Relaxed surfaces of Hf7Pd35Te12 (C2/m)

Miller indices refer to the conventional cell with roughly a = 12.6 Å, b = 20.2 Å, c = 8.9 Å, beta = 98.1°. A slab's termination, or an adsorbate's site, needn't be the most stable one. Unless it was free, the lattice is the bulk crystal's, which may come from another functional.

A (010) slab (14 Hf, 70 Pd and 24 Te atoms), relaxed in r2SCAN:
108
Lattice="8.9594 0 0 1.788 12.5502 0 0 0 32.4753" pbc="T T F"
Te 5.441 1.759 7.517
Te 1.759 3.512 7.533
Te 7.176 5.367 7.522
Te 3.571 7.184 7.522
Te 8.988 9.038 7.533
Te 5.306 10.791 7.517
Pd 3.581 2.666 9.249
Pd 2.682 5.373 9.248
Pd 8.066 7.177 9.248
Pd 7.167 9.884 9.249
Pd 4.48 0 9.259
Pd 7.192 0.876 9.292
Pd 0.874 1.753 9.287
Pd 6.271 3.571 9.263
Pd 8.957 4.463 9.268
Pd 5.374 6.275 9.262
Pd 1.79 8.087 9.268
Pd 4.477 8.979 9.263
Pd 9.873 10.797 9.287
Pd 3.555 11.674 9.292
Pd 0 0 11.207
Hf 2.644 0.882 11.212
Pd 5.337 1.804 11.206
Hf 8.072 2.635 11.209
Pd 1.812 3.61 11.202
Hf 4.471 4.477 11.201
Pd 7.166 5.377 11.2
Hf 0.894 6.275 11.201
Pd 3.582 7.173 11.2
Hf 6.276 8.073 11.201
Pd 8.935 8.94 11.202
Hf 2.676 9.915 11.209
Pd 5.41 10.746 11.206
Hf 8.103 11.668 11.212
Pd 7.198 0.877 13.125
Pd 0.879 1.759 13.128
Pd 6.271 3.576 13.144
Pd 8.953 4.47 13.136
Pd 2.681 5.371 13.15
Pd 5.374 6.275 13.139
Pd 8.066 7.179 13.15
Pd 1.794 8.081 13.136
Pd 4.476 8.975 13.144
Pd 9.869 10.791 13.128
Pd 3.55 11.674 13.125
Pd 4.48 0 13.155
Pd 3.584 2.674 13.16
Pd 7.163 9.876 13.16
Te 5.452 1.76 14.899
Te 1.758 3.521 14.888
Te 7.164 5.382 14.886
Te 3.584 7.169 14.886
Te 8.989 9.029 14.888
Te 5.296 10.791 14.899
Te 2.69 0.893 17.589
Te 8.095 2.754 17.587
Te 4.402 4.515 17.576
Te 6.346 8.035 17.576
Te 2.652 9.796 17.587
Te 8.058 11.657 17.589
Pd 4.48 0 19.337
Pd 7.172 0.904 19.325
Pd 0.9 1.805 19.339
Pd 3.582 2.699 19.332
Pd 6.269 3.601 19.315
Pd 8.975 4.516 19.348
Pd 5.374 6.275 19.32
Pd 1.773 8.034 19.348
Pd 4.478 8.949 19.315
Pd 7.165 9.851 19.332
Pd 9.847 10.745 19.339
Pd 3.576 11.646 19.325
Pd 2.656 5.398 19.351
Pd 8.092 7.152 19.351
Hf 0 0 21.274
Pd 2.688 0.898 21.276
Hf 5.382 1.798 21.274
Pd 8.041 2.665 21.273
Hf 1.782 3.64 21.266
Pd 4.516 4.471 21.269
Hf 7.209 5.393 21.264
Pd 0.894 6.275 21.269
Hf 3.539 7.157 21.264
Pd 6.231 8.079 21.269
Hf 8.966 8.91 21.266
Pd 2.706 9.886 21.273
Hf 5.365 10.752 21.274
Pd 8.06 11.652 21.276
Pd 4.48 0 23.213
Pd 7.172 0.902 23.227
Pd 0.896 1.812 23.208
Pd 3.583 2.704 23.213
Pd 6.273 3.609 23.226
Pd 8.979 4.522 23.188
Pd 2.661 5.399 23.183
Pd 5.374 6.275 23.217
Pd 8.086 7.151 23.183
Pd 1.768 8.028 23.188
Pd 4.475 8.941 23.226
Pd 7.165 9.846 23.213
Pd 9.851 10.738 23.208
Pd 3.576 11.648 23.227
Te 8.094 2.763 24.942
Te 2.653 9.787 24.942
Te 2.677 0.909 24.953
Te 4.412 4.516 24.958
Te 6.335 8.034 24.958
Te 8.07 11.642 24.953
